Relaxed surfaces of La3Cu4Si4 (Immm)

Miller indices refer to the conventional cell with roughly a = 4.2 Å, b = 4.2 Å, c = 72.4 Å. A slab's termination, or an adsorbate's site, needn't be the most stable one. Unless it was free, the lattice is the bulk crystal's, which may come from another functional.

A (001) slab (12 Cu, 9 La and 12 Si atoms), relaxed in RPBE:
33
Lattice="4.2148 0 0 0 4.2395 0 0 0 49.7893" pbc="T T F"
La 0 0 7.869
Cu 2.107 2.12 8.842
Si 0 2.12 10.095
La 2.107 0 11.296
Si 0 2.12 12.541
Cu 2.107 2.12 13.684
La 0 0 14.981
Si 2.107 2.12 16.111
Cu 2.107 0 17.42
Cu 0 2.12 17.431
Si 0 0 18.69
La 2.107 2.12 19.898
Si 0 0 21.133
Cu 2.107 0 22.403
Cu 0 2.12 22.401
Si 2.107 2.12 23.672
La 0 0 24.895
Si 2.107 2.12 26.118
Cu 2.107 0 27.386
Cu 0 2.12 27.388
Si 0 0 28.656
La 2.107 2.12 29.891
Si 0 0 31.099
Cu 2.107 0 32.369
Cu 0 2.12 32.358
Si 2.107 2.12 33.679
La 0 0 34.808
Cu 2.107 2.12 36.106
Si 0 2.12 37.248
La 2.107 0 38.493
Si 0 2.12 39.694
Cu 2.107 2.12 40.947
La 0 0 41.921

A (001) slab with H added as an adsorbate (24 Cu, 1 H, 18 La and 24 Si atoms), relaxed in RPBE with the first 60 atoms held:
67
Lattice="4.2148 4.2395 0 -4.2148 4.2395 0 0 0 49.7893" pbc="T T F"
La 0 0 6.619
La 0 4.24 6.619
Cu -2.107 2.12 7.592
Cu 2.107 2.12 7.592
Si 0 2.12 8.845
Si 0 6.359 8.845
La -2.107 4.24 10.046
La 2.107 4.24 10.046
Si 0 2.12 11.291
Si 0 6.359 11.291
Cu -2.107 2.12 12.434
Cu 2.107 2.12 12.434
La 0 0 13.731
La 0 4.24 13.731
Si -2.107 2.12 14.861
Si 2.107 2.12 14.861
Cu 0 2.12 16.181
Cu -2.107 4.24 16.17
Cu 2.107 4.24 16.17
Cu 0 6.359 16.181
Si 0 0 17.44
Si 0 4.24 17.44
La -2.107 2.12 18.648
La 2.107 2.12 18.648
Si 0 0 19.883
Si 0 4.24 19.883
Cu 0 2.12 21.151
Cu -2.107 4.24 21.153
Cu 2.107 4.24 21.153
Cu 0 6.359 21.151
Si -2.107 2.12 22.422
Si 2.107 2.12 22.422
La 0 0 23.645
La 0 4.24 23.645
Si -2.107 2.12 24.868
Si 2.107 2.12 24.868
Cu 0 2.12 26.138
Cu -2.107 4.24 26.136
Cu 2.107 4.24 26.136
Cu 0 6.359 26.138
Si 0 0 27.406
Si 0 4.24 27.406
La -2.107 2.12 28.641
La 2.107 2.12 28.641
Si 0 0 29.849
Si 0 4.24 29.849
Cu 0 2.12 31.108
Cu -2.107 4.24 31.119
Cu 2.107 4.24 31.119
Cu 0 6.359 31.108
Si -2.107 2.12 32.429
Si 2.107 2.12 32.429
La 0 0 33.558
La 0 4.24 33.558
Cu -2.107 2.12 34.856
Cu 2.107 2.12 34.856
Si 0 2.12 35.998
Si 0 6.359 35.998
La -2.107 4.24 37.243
La 2.107 4.24 37.243
Si -0.004 2.123 38.449
Si 0.004 6.363 38.449
Cu -2.107 6.354 39.629
Cu 2.107 6.35 39.733
La -4.195 4.251 40.643
La -0.019 4.25 40.643
H -2.108 6.201 41.261
